Relaxed structures from a DFT study of C on Si's site next to P on Si's site in Si3N4 (P63/m)

They can include metastable forms, forms that only their symmetry keeps from distorting, and reference structures, such as a clean host or a free molecule. Many lattices were held, and may come from another functional. Learned potentials proposed many of the starting structures, and made any amorphous part.

A supercell with the defect (1 C, 48 N, 1 P and 34 Si atoms, charge -1), relaxed in r2SCAN:
84
Lattice="3.8027 -6.5865 -5.8122 3.8027 6.5865 -5.8122 7.6055 0 5.8122" pbc="T T T"
N 6.581 2.185 -9.464
N 6.237 -1.968 -9.429
Si 5.385 -1.516 -7.984
Si 7.399 2.664 -8.016
N 8.573 -2.206 -7.928
N 10.003 -0.262 -6.614
Si 9.8 1.447 -6.597
Si 7.786 -2.676 -6.499
N 6.2 -1.967 -6.519
Si 5.202 1.175 -6.534
N 6.61 2.187 -6.545
N 5.162 -4.645 -5.15
Si 3.596 -3.926 -5.113
N 3.788 -2.203 -5.087
N 8.611 -2.168 -5.061
N 11.428 -2.2 -5.078
Si 5.374 -1.514 -5.075
Si 13.022 -1.515 -5.074
Si 10.032 -1.157 -5.144
N 5.21 0.213 -5.083
N 12.813 0.214 -5.083
N 8.982 1.97 -5.123
Si 7.396 2.687 -5.069
N 4.958 4.448 -4.955
N 7.488 4.418 -4.969
C 6.244 4.951 -4.301
Si 6.021 -5.132 -3.726
N 10.003 -0.203 -3.666
Si 9.824 1.521 -3.664
N 6.28 6.354 -3.723
N 7.594 -4.384 -3.629
N 10.377 -4.399 -3.643
Si 7.794 -2.67 -3.619
N 6.197 -1.972 -3.616
Si 5.198 1.155 -3.62
Si 12.789 1.162 -3.635
N 6.617 2.136 -3.616
N 3.799 2.169 -3.622
N 11.416 2.215 -3.629
Si 4.028 3.898 -3.586
N 10.041 4.636 -3.618
Si 6.241 5.273 -2.384
N 5.17 -4.644 -2.247
Si 11.182 -3.891 -2.196
N 3.745 -2.161 -2.208
N 11.385 -2.173 -2.181
N 8.578 -2.136 -2.161
Si 5.369 -1.502 -2.162
P 2.428 -1.11 -2.182
Si 10.005 -1.132 -2.198
N 5.23 0.21 -2.171
N 12.818 0.22 -2.175
N 9.022 1.951 -2.186
Si 7.436 2.65 -2.166
N 7.693 4.342 -2.085
Si 9.241 5.066 -2.137
N 2.437 -0.163 -0.973
Si 2.21 1.474 -0.789
Si 8.969 -5.426 -0.732
N 7.578 -4.398 -0.74
N 10.366 -4.392 -0.744
Si 7.753 -2.678 -0.722
N 6.138 -2.001 -0.692
N 10.027 -0.181 -0.734
Si 5.167 1.159 -0.713
Si 9.872 1.558 -0.729
N 3.789 2.197 -0.704
N 6.599 2.153 -0.723
N 11.464 2.268 -0.705
N 10.136 4.665 -0.686
Si 11.763 4.009 -0.642
N 8.596 -2.164 0.706
Si 10.014 -1.173 0.69
N 5.219 0.216 0.738
N 8.998 1.963 0.719
Si 7.403 2.672 0.722
Si 5.287 -1.505 0.771
Si 7.815 -2.654 2.175
N 9.981 -0.253 2.168
Si 5.169 1.157 2.184
Si 9.811 1.514 2.184
N 8.702 -2.139 3.617
N 5.235 0.207 3.639
N 8.967 2.025 3.595

A supercell with the defect (1 C, 48 N, 1 P and 34 Si atoms, charge -1), relaxed in HSE06:
84
Lattice="3.8027 -6.5865 -5.8122 3.8027 6.5865 -5.8122 7.6055 0 5.8122" pbc="T T T"
N 6.58 2.186 -9.466
N 6.239 -1.969 -9.43
Si 5.386 -1.517 -7.985
Si 7.398 2.665 -8.017
N 8.575 -2.208 -7.927
N 10.003 -0.261 -6.613
Si 9.798 1.447 -6.595
Si 7.788 -2.676 -6.498
N 6.202 -1.966 -6.52
Si 5.202 1.175 -6.533
N 6.61 2.189 -6.546
N 5.162 -4.647 -5.15
Si 3.596 -3.927 -5.115
N 3.789 -2.204 -5.09
N 8.613 -2.17 -5.059
N 11.43 -2.2 -5.078
Si 5.374 -1.515 -5.077
Si 13.024 -1.516 -5.074
Si 10.034 -1.156 -5.144
N 5.21 0.213 -5.082
N 12.813 0.214 -5.082
N 8.981 1.972 -5.121
Si 7.394 2.69 -5.068
N 4.965 4.445 -4.951
N 7.482 4.42 -4.962
C 6.241 4.954 -4.305
Si 6.019 -5.138 -3.726
N 10.003 -0.202 -3.668
Si 9.824 1.523 -3.664
N 6.273 6.346 -3.724
N 7.592 -4.387 -3.628
N 10.376 -4.399 -3.644
Si 7.795 -2.673 -3.619
N 6.198 -1.972 -3.617
Si 5.197 1.154 -3.62
Si 12.788 1.162 -3.635
N 6.616 2.137 -3.616
N 3.799 2.168 -3.62
N 11.416 2.216 -3.628
Si 4.032 3.895 -3.584
N 10.04 4.635 -3.619
Si 6.241 5.272 -2.383
N 5.169 -4.647 -2.247
Si 11.181 -3.89 -2.198
N 3.744 -2.16 -2.211
N 11.385 -2.172 -2.182
N 8.579 -2.139 -2.16
Si 5.369 -1.503 -2.163
P 2.43 -1.108 -2.187
Si 10.006 -1.132 -2.2
N 5.23 0.21 -2.17
N 12.819 0.22 -2.174
N 9.022 1.952 -2.186
Si 7.434 2.651 -2.166
N 7.693 4.342 -2.085
Si 9.242 5.065 -2.136
N 2.44 -0.158 -0.981
Si 2.21 1.477 -0.791
Si 8.968 -5.427 -0.732
N 7.576 -4.398 -0.739
N 10.366 -4.393 -0.746
Si 7.752 -2.678 -0.721
N 6.137 -2.001 -0.692
N 10.027 -0.181 -0.737
Si 5.166 1.158 -0.712
Si 9.873 1.56 -0.729
N 3.789 2.198 -0.703
N 6.598 2.153 -0.724
N 11.466 2.269 -0.703
N 10.139 4.664 -0.685
Si 11.767 4.009 -0.639
N 8.596 -2.164 0.706
Si 10.015 -1.173 0.687
N 5.218 0.214 0.738
N 8.998 1.962 0.719
Si 7.402 2.672 0.721
Si 5.283 -1.507 0.773
Si 7.816 -2.654 2.176
N 9.981 -0.254 2.165
Si 5.168 1.155 2.184
Si 9.811 1.514 2.184
N 8.702 -2.136 3.618
N 5.234 0.206 3.64
N 8.965 2.027 3.595

A supercell with the defect (1 C, 48 N, 1 P and 34 Si atoms, charge -1), relaxed in PBEsol:
84
Lattice="3.8027 -6.5865 -5.8122 3.8027 6.5865 -5.8122 7.6055 0 5.8122" pbc="T T T"
N 6.565 2.183 -9.465
N 6.25 -1.98 -9.43
Si 5.392 -1.532 -7.985
Si 7.386 2.665 -8.018
N 8.589 -2.205 -7.925
N 10.008 -0.253 -6.621
Si 9.793 1.459 -6.599
Si 7.8 -2.681 -6.495
N 6.209 -1.979 -6.519
Si 5.193 1.164 -6.534
N 6.598 2.187 -6.547
N 5.15 -4.637 -5.151
Si 3.579 -3.924 -5.113
N 3.788 -2.203 -5.085
N 8.626 -2.167 -5.059
N 11.429 -2.2 -5.075
Si 5.38 -1.53 -5.075
Si 13.029 -1.531 -5.075
Si 10.042 -1.146 -5.144
N 5.207 0.2 -5.083
N 12.809 0.199 -5.084
N 8.972 1.982 -5.127
Si 7.381 2.694 -5.07
N 7.478 4.427 -4.965
N 4.983 4.457 -4.953
C 6.247 4.967 -4.316
Si 6.016 -5.128 -3.731
N 10.007 -0.189 -3.669
Si 9.817 1.537 -3.666
N 6.288 6.353 -3.739
N 7.593 -4.387 -3.624
N 10.363 -4.4 -3.642
Si 7.81 -2.674 -3.616
N 6.206 -1.985 -3.616
N 2.382 -0.242 -3.64
Si 5.189 1.142 -3.621
Si 12.778 1.148 -3.635
N 6.602 2.138 -3.617
N 3.799 2.168 -3.622
N 11.415 2.214 -3.629
Si 4.048 3.893 -3.586
N 10.048 4.622 -3.62
Si 6.249 5.289 -2.378
N 5.161 -4.642 -2.253
Si 11.166 -3.889 -2.195
N 3.746 -2.164 -2.211
N 11.385 -2.173 -2.18
N 8.589 -2.129 -2.158
Si 5.375 -1.519 -2.161
P 2.438 -1.103 -2.18
Si 10.014 -1.118 -2.198
N 5.228 0.197 -2.172
N 12.815 0.206 -2.174
N 9.013 1.962 -2.187
Si 7.419 2.654 -2.167
N 7.691 4.345 -2.08
Si 9.249 5.051 -2.136
N 2.444 -0.167 -0.95
Si 2.203 1.479 -0.786
Si 8.959 -5.44 -0.732
N 7.576 -4.398 -0.739
N 10.349 -4.392 -0.744
Si 7.765 -2.679 -0.721
N 6.143 -2.016 -0.689
N 10.036 -0.164 -0.735
Si 5.158 1.145 -0.713
Si 9.869 1.577 -0.729
N 3.787 2.193 -0.701
N 6.585 2.15 -0.724
N 11.467 2.273 -0.702
N 10.149 4.654 -0.685
Si 11.785 4.011 -0.641
N 8.608 -2.158 0.705
Si 10.024 -1.159 0.69
N 5.222 0.202 0.738
N 8.989 1.971 0.719
Si 7.387 2.673 0.721
Si 5.288 -1.522 0.773
Si 7.83 -2.657 2.175
Si 5.16 1.143 2.184
Si 9.805 1.525 2.186
N 8.714 -2.138 3.614
N 5.235 0.193 3.639
N 8.957 2.031 3.599

A supercell with the defect (1 C, 48 N, 1 P and 34 Si atoms, charge -1), relaxed in RPBE:
84
Lattice="3.8027 -6.5865 -5.8122 3.8027 6.5865 -5.8122 7.6055 0 5.8122" pbc="T T T"
N 6.569 2.18 -9.465
N 6.248 -1.974 -9.43
Si 5.392 -1.529 -7.985
Si 7.387 2.663 -8.017
N 8.582 -2.198 -7.925
N 10.006 -0.255 -6.621
Si 9.794 1.456 -6.599
Si 7.796 -2.679 -6.496
N 6.208 -1.974 -6.519
Si 5.194 1.165 -6.534
N 6.601 2.182 -6.546
N 5.149 -4.643 -5.15
Si 3.581 -3.926 -5.113
N 3.787 -2.204 -5.085
N 8.621 -2.162 -5.059
N 11.428 -2.2 -5.075
Si 5.378 -1.527 -5.075
Si 13.029 -1.527 -5.075
Si 10.04 -1.146 -5.146
N 5.209 0.202 -5.083
N 12.812 0.202 -5.084
N 8.973 1.976 -5.127
Si 7.386 2.69 -5.071
N 7.481 4.424 -4.976
N 4.97 4.467 -4.959
C 6.246 4.963 -4.309
Si 6.016 -5.125 -3.728
N 10.004 -0.192 -3.669
Si 9.817 1.533 -3.666
N 6.291 6.36 -3.734
N 7.594 -4.384 -3.625
N 10.367 -4.403 -3.642
Si 7.808 -2.67 -3.617
N 6.206 -1.98 -3.616
Si 5.193 1.144 -3.621
Si 12.78 1.15 -3.635
N 6.61 2.131 -3.617
N 3.801 2.171 -3.622
N 11.415 2.214 -3.629
Si 4.046 3.9 -3.587
N 10.048 4.627 -3.62
Si 6.248 5.286 -2.382
N 5.161 -4.645 -2.251
Si 11.169 -3.891 -2.195
N 3.747 -2.165 -2.208
N 11.384 -2.173 -2.18
N 8.584 -2.124 -2.158
Si 5.375 -1.516 -2.161
P 2.435 -1.101 -2.177
Si 10.012 -1.119 -2.199
N 5.232 0.199 -2.171
N 12.819 0.208 -2.174
N 9.013 1.956 -2.187
Si 7.423 2.652 -2.167
N 7.692 4.344 -2.077
Si 9.249 5.055 -2.136
N 2.437 -0.17 -0.941
Si 2.203 1.477 -0.786
Si 8.961 -5.438 -0.733
N 7.576 -4.397 -0.74
N 10.353 -4.395 -0.744
Si 7.763 -2.677 -0.721
N 6.144 -2.013 -0.69
N 10.033 -0.167 -0.734
Si 5.161 1.147 -0.713
Si 9.868 1.573 -0.729
N 6.589 2.147 -0.724
N 3.787 2.194 -0.701
N 11.466 2.272 -0.704
N 10.148 4.661 -0.686
Si 11.779 4.012 -0.642
N 8.604 -2.154 0.705
Si 10.021 -1.16 0.69
N 5.226 0.203 0.737
N 8.989 1.968 0.719
Si 7.39 2.672 0.722
Si 5.29 -1.519 0.772
Si 7.827 -2.655 2.175
N 9.983 -0.24 2.17
Si 5.162 1.145 2.183
Si 9.807 1.526 2.185
N 8.708 -2.137 3.615
N 5.239 0.196 3.638
N 8.958 2.028 3.599
